Relaxed structures: Fd-3m LiGa(110) on Fm-3m MgO(100)

2 cells of LiGa(110) on 6 of MgO(100), with [001] along [011]; the film is strained by +2.2% and −3.6% in the plane and +1.4% along its normal. The learned potential PET-MAD placed the film on the substrate, for up to three pairs of terminations. DFT then relaxed up to 6 Å on each side of the interface, with the rest of the substrate held and the rest of the film rigid, and the same atoms of each slab alone.

The strained slab of Fd-3m LiGa(110) alone (24 Ga and 24 Li atoms), relaxed in r2SCAN+rVV10:
48
Lattice="5.9181 0 0 0 8.8772 0 0 0 25.6" pbc="T T F"
Li 4.736 0.752 6.892
Li 3.053 2.972 6.878
Li 4.738 5.191 6.881
Li 3.049 7.411 6.861
Ga 1.628 0.752 7.267
Ga 0.245 2.972 7.264
Ga 1.629 5.192 7.266
Ga 0.243 7.411 7.263
Li 0.159 0.751 9.441
Ga 3.177 0.753 9.409
Li 1.715 2.972 9.438
Ga 4.615 2.972 9.406
Li 0.157 5.192 9.438
Ga 3.179 5.191 9.408
Li 1.718 7.41 9.433
Ga 4.613 7.411 9.404
Ga 1.68 0.755 11.686
Li 4.632 0.756 11.671
Ga 0.196 2.974 11.686
Li 3.162 2.975 11.669
Ga 1.68 5.193 11.685
Li 4.632 5.194 11.67
Ga 0.196 7.413 11.684
Li 3.162 7.414 11.668
Li 0.203 0.752 13.929
Ga 3.149 0.752 13.91
Li 1.673 2.971 13.93
Ga 4.645 2.972 13.91
Li 0.203 5.191 13.929
Ga 3.149 5.19 13.91
Li 1.673 7.41 13.93
Ga 4.645 7.41 13.91
Li 4.666 0.753 16.127
Ga 0.207 2.971 16.15
Li 3.131 2.972 16.131
Li 4.666 5.191 16.127
Ga 0.207 7.41 16.15
Li 3.131 7.411 16.131
Ga 1.665 0.752 16.152
Ga 1.665 5.19 16.152
Ga 3.218 0.747 18.321
Ga 4.578 2.97 18.328
Ga 3.218 5.186 18.321
Ga 4.578 7.408 18.328
Li 0.116 0.75 18.594
Li 1.755 2.967 18.586
Li 0.116 5.189 18.594
Li 1.755 7.406 18.586
